Relaxed structures from a DFT study of interstitial H at the 30° Shockley partial in Si (Fd-3m)

They can include metastable forms and reference structures, such as a clean host or a free molecule. Learned potentials proposed many of the starting structures, and made any amorphous part.

The defect in the perfect supercell (HSi576, charge -3), relaxed in r2SCAN:
577
Lattice="20.0042 -18.8602 0 20.0042 18.8602 0 0 0 15.3993" pbc="T T T"
Si 20.003 -16.501 0.001
Si 22.224 -15.715 -0.001
Si 15.557 -13.36 0.001
Si 22.225 -13.357 0
Si 17.779 -12.574 0
Si 11.112 -10.215 0.002
Si 17.779 -10.216 -0.001
Si 24.438 -10.216 0.007
Si 13.334 -9.429 0.001
Si 20.001 -9.43 -0.001
Si 26.65 -9.415 0.007
Si 13.334 -7.071 0
Si 20.003 -7.072 0
Si 26.68 -7.062 0.004
Si 8.889 -6.284 0.001
Si 15.557 -6.286 -0.001
Si 22.227 -6.287 0
Si 28.896 -3.952 0.002
Si 8.889 -3.926 0
Si 15.557 -3.928 -0.001
Si 22.227 -3.929 0.001
Si 35.564 -3.926 0.003
Si 31.114 -3.152 0
Si 4.444 -3.141 0.001
Si 11.111 -3.139 -0.001
Si 17.78 -3.142 0
Si 24.451 -3.144 0.002
Si 4.444 -0.783 0
Si 17.78 -0.784 0.001
Si 24.45 -0.786 0.003
Si 31.116 -0.793 0.003
Si 37.785 -0.784 0.003
Si -0.001 0.001 0.002
Si 6.667 0.005 -0.001
Si 13.334 0.004 0
Si 20.003 0.001 0.002
Si 26.674 -0.003 0.003
Si 33.338 -0.003 0.003
Si 13.332 2.361 0
Si 20.003 2.359 0.003
Si 26.672 2.355 0.004
Si 33.339 2.355 0.003
Si 15.556 3.147 0.002
Si 22.226 3.144 0.003
Si 28.895 3.142 0.004
Si 35.561 3.143 0.002
Si 8.888 3.158 0.002
Si 15.557 5.506 0.003
Si 22.227 5.502 0.004
Si 28.894 5.5 0.003
Si 11.112 6.303 0
Si 17.78 6.288 0.004
Si 24.449 6.287 0.004
Si 31.116 6.287 0.002
Si 17.781 8.646 0.003
Si 24.45 8.645 0.004
Si 13.354 9.445 0.019
Si 20.004 9.431 0.004
Si 26.672 9.432 0.003
Si 20.003 11.789 0.004
Si 26.671 11.79 0.002
Si 15.556 12.578 0.004
Si 22.226 12.575 0.003
Si 22.226 14.932 0.003
Si 17.78 15.719 0.004
Si 11.151 8.652 0.063
Si 18.891 -15.717 1.926
Si 18.89 -13.359 1.926
Si 25.559 -13.354 1.922
Si 14.446 -12.574 1.926
Si 21.112 -12.573 1.924
Si 14.445 -10.216 1.925
Si 21.108 -10.215 1.927
Si 27.786 -10.211 1.919
Si 10.001 -9.429 1.926
Si 16.668 -9.43 1.924
Si 23.328 -9.431 1.928
Si 30.01 -9.415 1.945
Si 10.001 -7.071 1.926
Si 16.669 -7.072 1.924
Si 23.339 -7.072 1.925
Si 29.999 -7.062 1.923
Si 12.223 -6.284 1.925
Si 18.891 -6.286 1.924
Si 25.562 -6.282 1.925
Si 32.226 -6.289 1.926
Si 5.556 -3.927 1.926
Si 12.223 -3.927 1.924
Si 18.892 -3.928 1.925
Si 25.561 -3.926 1.929
Si 32.227 -3.931 1.928
Si 7.778 -3.141 1.925
Si 14.446 -3.142 1.924
Si 21.115 -3.143 1.925
Si 27.787 -3.148 1.923
Si 34.45 -3.144 1.928
Si 1.111 -0.785 1.926
Si 7.779 -0.783 1.924
Si 14.445 -0.784 1.924
Si 21.115 -0.785 1.927
Si 27.783 -0.79 1.929
Si 34.45 -0.787 1.929
Si 3.333 0.002 1.925
Si 10.001 0.005 1.924
Si 16.668 0.002 1.926
Si 23.338 0 1.927
Si 30.006 -0.003 1.928
Si 36.673 0 1.928
Si 3.334 2.36 1.924
Si 10.002 2.362 1.922
Si 16.668 2.36 1.926
Si 23.338 2.358 1.928
Si 30.006 2.355 1.928
Si 36.673 2.357 1.927
Si 5.556 3.148 1.923
Si 12.227 3.142 1.931
Si 18.891 3.145 1.928
Si 25.561 3.143 1.928
Si 32.228 3.142 1.928
Si 12.222 5.495 1.92
Si 18.893 5.503 1.929
Si 25.561 5.501 1.928
Si 32.228 5.5 1.927
Si 7.779 6.289 1.923
Si 14.444 6.285 1.93
Si 21.116 6.288 1.929
Si 27.784 6.287 1.928
Si 14.46 8.644 1.933
Si 21.116 8.646 1.929
Si 27.784 8.645 1.927
Si 16.678 9.43 1.934
Si 23.339 9.431 1.929
Si 16.668 11.788 1.928
Si 23.338 11.789 1.928
Si 18.891 12.574 1.929
Si 25.56 12.575 1.927
Si 18.892 14.932 1.928
Si 21.115 15.718 1.927
Si 22.225 -15.715 3.849
Si 22.225 -13.357 3.849
Si 24.448 -12.572 3.848
Si 24.449 -10.213 3.849
Si 13.333 -9.429 3.85
Si 26.674 -9.429 3.846
Si 13.334 -7.071 3.85
Si 20.003 -7.071 3.85
Si 15.557 -6.287 3.849
Si 22.226 -6.286 3.849
Si 8.889 -3.927 3.85
Si 15.557 -3.929 3.849
Si 11.112 -3.141 3.85
Si 17.78 -3.143 3.849
Si 4.445 -0.783 3.85
Si 11.112 -0.783 3.849
Si 6.667 0.004 3.849
Si 6.668 2.362 3.848
Si 8.891 3.148 3.848
Si 8.891 5.507 3.848
Si 11.117 6.285 3.847
Si 20.003 -16.502 3.851
Si 15.556 -13.359 3.851
Si 17.778 -12.573 3.85
Si 11.111 -10.215 3.851
Si 17.776 -10.215 3.851
Si 19.998 -9.429 3.851
Si 26.672 -7.07 3.85
Si 8.889 -6.285 3.851
Si 28.895 -6.283 3.851
Si 22.226 -3.928 3.851
Si 28.892 -3.926 3.854
Si 35.562 -3.93 3.854
Si 4.444 -3.141 3.851
Si 24.449 -3.141 3.852
Si 31.117 -3.145 3.853
Si 17.78 -0.785 3.85
Si 24.449 -0.784 3.854
Si 31.117 -0.787 3.854
Si 37.785 -0.785 3.853
Si -0.002 0.001 3.851
Si 13.336 -0.002 3.852
Si 20.004 0 3.851
Si 26.672 0 3.852
Si 33.339 -0.001 3.854
Si 13.336 2.354 3.853
Si 20.004 2.358 3.852
Si 26.672 2.358 3.854
Si 33.339 2.357 3.853
Si 15.558 3.144 3.852
Si 22.227 3.144 3.853
Si 28.894 3.143 3.853
Si 35.561 3.143 3.852
Si 15.559 5.503 3.852
Si 22.228 5.502 3.853
Si 28.894 5.5 3.853
Si 17.783 6.287 3.855
Si 24.45 6.287 3.854
Si 31.116 6.287 3.852
Si 11.111 8.644 3.857
Si 17.789 8.645 3.857
Si 24.451 8.645 3.853
Si 13.336 9.429 3.853
Si 20.009 9.431 3.856
Si 26.673 9.431 3.852
Si 13.334 11.787 3.852
Si 20.004 11.789 3.854
Si 26.672 11.789 3.852
Si 15.557 12.573 3.854
Si 22.226 12.575 3.853
Si 22.227 14.933 3.852
Si 17.78 15.717 3.853
Si 18.891 -15.716 5.776
Si 18.89 -13.359 5.775
Si 25.561 -13.356 5.774
Si 14.445 -12.573 5.776
Si 21.113 -12.573 5.774
Si 14.443 -10.215 5.775
Si 21.114 -10.215 5.774
Si 27.782 -10.213 5.775
Si 10.001 -9.429 5.777
Si 16.665 -9.43 5.774
Si 23.337 -9.429 5.774
Si 10.001 -7.072 5.776
Si 16.668 -7.072 5.774
Si 23.337 -7.071 5.775
Si 30.004 -7.072 5.778
Si 12.223 -6.286 5.775
Si 18.89 -6.286 5.774
Si 25.561 -6.286 5.776
Si 32.228 -6.289 5.779
Si 5.556 -3.927 5.776
Si 12.223 -3.928 5.774
Si 18.891 -3.928 5.775
Si 25.56 -3.928 5.777
Si 32.227 -3.93 5.779
Si 7.779 -3.141 5.775
Si 14.447 -3.146 5.774
Si 21.114 -3.143 5.776
Si 27.782 -3.14 5.778
Si 34.45 -3.145 5.779
Si 1.111 -0.785 5.776
Si 7.778 -0.783 5.774
Si 14.448 -0.79 5.775
Si 21.115 -0.785 5.777
Si 27.782 -0.783 5.779
Si 34.45 -0.787 5.779
Si 3.333 0.002 5.775
Si 10.001 0.003 5.774
Si 16.669 0 5.775
Si 23.337 0.002 5.778
Si 30.006 -0.001 5.779
Si 36.673 0 5.778
Si 3.334 2.36 5.774
Si 10 2.361 5.774
Si 16.67 2.358 5.776
Si 23.337 2.359 5.779
Si 30.005 2.357 5.779
Si 36.673 2.357 5.777
Si 5.556 3.146 5.774
Si 12.224 3.145 5.775
Si 18.893 3.144 5.777
Si 25.561 3.144 5.779
Si 32.228 3.143 5.778
Si 12.221 5.504 5.776
Si 18.895 5.502 5.779
Si 25.561 5.501 5.779
Si 32.227 5.501 5.777
Si 7.78 6.289 5.774
Si 14.446 6.287 5.777
Si 21.118 6.288 5.779
Si 27.784 6.287 5.778
Si 14.447 8.646 5.778
Si 21.121 8.645 5.779
Si 27.783 8.645 5.777
Si 10.003 9.428 5.777
Si 16.671 9.43 5.779
Si 23.343 9.431 5.779
Si 16.669 11.788 5.779
Si 23.339 11.789 5.778
Si 18.892 12.574 5.779
Si 25.561 12.575 5.777
Si 18.892 14.932 5.778
Si 21.115 15.718 5.777
Si 20.003 -16.502 7.7
Si 22.225 -15.715 7.7
Si 15.556 -13.359 7.7
Si 22.224 -13.357 7.699
Si 17.778 -12.573 7.699
Si 24.448 -12.572 7.7
Si 11.111 -10.215 7.702
Si 17.776 -10.215 7.698
Si 24.449 -10.214 7.7
Si 13.333 -9.429 7.701
Si 19.998 -9.429 7.697
Si 26.674 -9.43 7.704
Si 13.334 -7.071 7.7
Si 20.002 -7.071 7.699
Si 26.672 -7.071 7.702
Si 8.889 -6.285 7.701
Si 15.557 -6.286 7.7
Si 22.226 -6.286 7.701
Si 28.895 -6.283 7.704
Si 8.889 -3.927 7.7
Si 15.557 -3.929 7.7
Si 22.226 -3.928 7.701
Si 28.892 -3.927 7.703
Si 35.562 -3.93 7.705
Si 4.444 -3.141 7.701
Si 11.112 -3.141 7.699
Si 17.78 -3.143 7.7
Si 24.449 -3.141 7.702
Si 31.117 -3.145 7.705
Si 4.445 -0.783 7.7
Si 11.112 -0.784 7.699
Si 17.78 -0.785 7.701
Si 24.449 -0.784 7.702
Si 31.117 -0.787 7.704
Si 37.784 -0.786 7.703
Si -0.002 0.001 7.701
Si 6.667 0.004 7.7
Si 13.336 -0.002 7.697
Si 20.004 0 7.702
Si 26.672 0 7.705
Si 33.339 -0.001 7.704
Si 6.667 2.362 7.7
Si 13.336 2.353 7.698
Si 20.004 2.358 7.703
Si 26.672 2.357 7.705
Si 33.339 2.357 7.703
Si 8.891 3.148 7.7
Si 15.558 3.144 7.7
Si 22.227 3.144 7.704
Si 28.894 3.143 7.704
Si 35.561 3.143 7.702
Si 8.89 5.506 7.701
Si 15.559 5.503 7.703
Si 22.228 5.502 7.704
Si 28.895 5.5 7.704
Si 11.117 6.284 7.704
Si 17.782 6.287 7.702
Si 24.451 6.287 7.704
Si 31.116 6.287 7.702
Si 11.111 8.643 7.696
Si 17.788 8.645 7.701
Si 24.451 8.645 7.704
Si 13.336 9.429 7.704
Si 20.009 9.431 7.702
Si 26.673 9.431 7.703
Si 13.333 11.787 7.706
Si 20.004 11.789 7.704
Si 26.672 11.789 7.702
Si 15.556 12.572 7.705
Si 22.226 12.575 7.703
Si 22.227 14.933 7.702
Si 17.78 15.717 7.704
Si 18.89 -15.717 9.625
Si 18.89 -13.359 9.624
Si 25.559 -13.355 9.625
Si 14.446 -12.574 9.626
Si 21.111 -12.573 9.623
Si 14.445 -10.216 9.625
Si 21.107 -10.215 9.62
Si 27.785 -10.212 9.631
Si 10.001 -9.429 9.627
Si 16.667 -9.43 9.624
Si 23.327 -9.431 9.62
Si 30.01 -9.416 9.609
Si 10.001 -7.071 9.626
Si 16.669 -7.072 9.624
Si 23.339 -7.072 9.625
Si 29.998 -7.063 9.634
Si 12.223 -6.285 9.625
Si 18.891 -6.286 9.624
Si 25.562 -6.283 9.627
Si 32.226 -6.289 9.632
Si 5.556 -3.927 9.626
Si 12.223 -3.927 9.625
Si 18.892 -3.928 9.625
Si 25.561 -3.926 9.625
Si 32.227 -3.931 9.631
Si 7.778 -3.141 9.625
Si 14.446 -3.142 9.624
Si 21.115 -3.143 9.626
Si 27.787 -3.149 9.634
Si 34.45 -3.145 9.63
Si 1.111 -0.785 9.626
Si 7.778 -0.783 9.625
Si 14.445 -0.784 9.625
Si 21.115 -0.785 9.627
Si 27.783 -0.79 9.63
Si 34.45 -0.787 9.629
Si 3.333 0.002 9.625
Si 10 0.004 9.624
Si 16.668 0.002 9.626
Si 23.338 0 9.628
Si 30.006 -0.003 9.63
Si 36.672 0 9.628
Si 3.334 2.36 9.625
Si 10.001 2.362 9.626
Si 16.668 2.36 9.627
Si 23.338 2.358 9.629
Si 30.006 2.355 9.629
Si 36.672 2.357 9.626
Si 5.556 3.147 9.625
Si 12.227 3.141 9.619
Si 18.891 3.145 9.627
Si 25.561 3.143 9.63
Si 32.228 3.142 9.628
Si 12.22 5.494 9.631
Si 18.892 5.503 9.628
Si 25.561 5.501 9.629
Si 32.228 5.5 9.627
Si 7.778 6.288 9.626
Si 14.443 6.285 9.625
Si 21.116 6.288 9.629
Si 27.784 6.287 9.629
Si 14.458 8.644 9.623
Si 21.116 8.646 9.629
Si 27.784 8.645 9.628
Si 16.677 9.429 9.624
Si 23.339 9.431 9.629
Si 16.668 11.788 9.631
Si 23.338 11.789 9.628
Si 18.891 12.574 9.629
Si 25.56 12.575 9.627
Si 18.892 14.932 9.629
Si 21.114 15.718 9.627
Si 22.224 -15.715 11.549
Si 22.225 -13.357 11.547
Si 17.779 -12.574 11.55
Si 17.779 -10.216 11.549
Si 24.437 -10.217 11.541
Si 20.001 -9.43 11.549
Si 26.648 -9.416 11.543
Si 13.334 -7.071 11.55
Si 20.003 -7.072 11.549
Si 26.68 -7.063 11.548
Si 15.557 -6.286 11.549
Si 8.889 -3.926 11.55
Si 15.557 -3.928 11.549
Si 11.111 -3.139 11.549
Si 17.78 -3.142 11.55
Si 6.667 0.005 11.549
Si 13.334 0.004 11.549
Si 8.888 3.158 11.547
Si 11.149 8.651 11.491
Si 13.352 9.445 11.537
Si 20.002 -16.502 11.55
Si 15.556 -13.36 11.551
Si 24.447 -12.575 11.553
Si 11.112 -10.215 11.551
Si 13.334 -9.429 11.55
Si 8.889 -6.284 11.551
Si 22.227 -6.288 11.55
Si 28.915 -6.312 11.589
Si 28.896 -3.953 11.556
Si 22.227 -3.929 11.551
Si 35.563 -3.927 11.555
Si 31.114 -3.152 11.558
Si 4.444 -3.141 11.55
Si 24.451 -3.144 11.552
Si 4.444 -0.784 11.55
Si 11.111 -0.781 11.55
Si 17.78 -0.784 11.551
Si 24.45 -0.787 11.553
Si 31.116 -0.794 11.555
Si 37.785 -0.784 11.552
Si -0.002 0.001 11.551
Si 20.003 0.001 11.552
Si 26.674 -0.003 11.554
Si 33.338 -0.003 11.554
Si 6.668 2.362 11.551
Si 13.332 2.361 11.55
Si 20.003 2.359 11.553
Si 26.672 2.355 11.554
Si 33.339 2.355 11.553
Si 15.555 3.147 11.551
Si 22.226 3.144 11.553
Si 28.895 3.142 11.554
Si 35.561 3.142 11.552
Si 8.89 5.516 11.552
Si 15.556 5.505 11.551
Si 22.227 5.502 11.554
Si 28.895 5.5 11.553
Si 11.112 6.302 11.551
Si 17.78 6.288 11.552
Si 24.449 6.287 11.554
Si 31.116 6.287 11.552
Si 17.781 8.646 11.555
Si 24.45 8.645 11.553
Si 20.004 9.431 11.554
Si 26.672 9.432 11.553
Si 13.334 11.797 11.562
Si 20.003 11.789 11.554
Si 26.671 11.79 11.552
Si 15.555 12.578 11.555
Si 22.226 12.575 11.553
Si 22.226 14.932 11.552
Si 17.78 15.719 11.553
Si 18.891 -15.717 13.475
Si 18.892 -13.359 13.474
Si 25.565 -13.365 13.473
Si 14.446 -12.574 13.476
Si 21.114 -12.573 13.474
Si 14.445 -10.216 13.475
Si 21.114 -10.215 13.474
Si 27.711 -10.208 13.474
Si 10.001 -9.429 13.476
Si 16.668 -9.43 13.474
Si 23.336 -9.431 13.474
Si 30.006 -7.227 13.479
Si 10.001 -7.071 13.475
Si 16.669 -7.072 13.474
Si 23.34 -7.072 13.475
Si 12.223 -6.285 13.474
Si 18.891 -6.286 13.474
Si 25.564 -6.288 13.476
Si 32.187 -6.311 13.479
Si 32.226 -3.952 13.479
Si 5.556 -3.927 13.475
Si 12.223 -3.927 13.474
Si 18.892 -3.928 13.475
Si 25.563 -3.931 13.477
Si 27.788 -3.152 13.478
Si 7.778 -3.139 13.474
Si 14.445 -3.142 13.474
Si 21.115 -3.143 13.475
Si 34.444 -3.148 13.479
Si 1.109 -0.787 13.476
Si 7.779 -0.781 13.474
Si 14.445 -0.784 13.474
Si 21.115 -0.785 13.477
Si 27.785 -0.793 13.478
Si 34.45 -0.79 13.478
Si 3.33 -0.002 13.475
Si 10 0.011 13.474
Si 16.668 0.002 13.475
Si 23.338 0 13.477
Si 30.006 -0.003 13.479
Si 36.672 0 13.477
Si 3.33 2.354 13.474
Si 10 2.371 13.474
Si 16.667 2.361 13.476
Si 23.338 2.358 13.478
Si 30.006 2.355 13.478
Si 36.673 2.357 13.476
Si 5.548 3.142 13.473
Si 18.89 3.145 13.477
Si 25.561 3.143 13.478
Si 32.228 3.142 13.478
Si 12.225 3.158 13.475
Si 12.22 5.516 13.475
Si 18.891 5.503 13.478
Si 25.561 5.501 13.478
Si 32.228 5.5 13.477
Si 7.779 6.303 13.474
Si 14.444 6.288 13.477
Si 21.114 6.288 13.478
Si 27.784 6.287 13.478
H 9.997 7.407 13.478
Si 14.44 8.649 13.478
Si 21.116 8.646 13.479
Si 27.783 8.645 13.477
Si 10.002 9.106 13.476
Si 16.664 9.431 13.479
Si 23.339 9.432 13.478
Si 16.667 11.789 13.479
Si 23.338 11.789 13.478
Si 18.89 12.573 13.478
Si 25.56 12.576 13.476
Si 18.891 14.931 13.478
Si 21.113 15.716 13.477
Si 24.448 -12.575 15.394
Si 28.916 -6.31 15.366
Si 11.111 -0.781 15.398
Si 6.668 2.362 15.396
Si 8.891 5.517 15.396
Si 13.334 11.798 15.395
